Relaxed structures from a DFT study of gaseous Al(OH)3; name: trihydroxoaluminium

They can include metastable forms and fragments. An ion may have rearranged or come apart. Learned potentials proposed many of the starting structures.

The neutral form of Al(OH)3 (1 Al, 3 H and 3 O atoms, singlet), relaxed in ωB97X-D3(BJ):
7
pbc="F F F"
Al 0 -0.001 0
O -0.293 0.727 -1.501
H -1.046 0.503 -2.046
O 1.359 0.446 0.906
H 1.983 1.108 0.61
O -1.063 -1.178 0.592
H -0.941 -1.605 1.439

The cation of Al(OH)3 (1 Al, 3 H and 3 O atoms, charge +1, doublet), relaxed in ωB97X-D3(BJ):
7
pbc="F F F"
Al 0.288 0.184 0.059
O -1.058 0.337 -1.025
H -1.307 -0.193 -1.798
O 1.647 1.026 0.306
H 2.444 1.16 0.813
O -0.591 -1.211 0.578
H -1.423 -1.304 1.066

The anion of Al(OH)3 (1 Al, 3 H and 3 O atoms, charge -1, doublet), relaxed in ωB97X-D3(BJ):
7
pbc="F F F"
Al 0.056 -0.215 -0.179
O -0.658 0.903 -1.332
H -0.649 0.57 -2.231
O 1.187 0.513 0.959
H 1.951 0.913 0.541
O -1.132 -1.13 0.734
H -0.755 -1.553 1.509
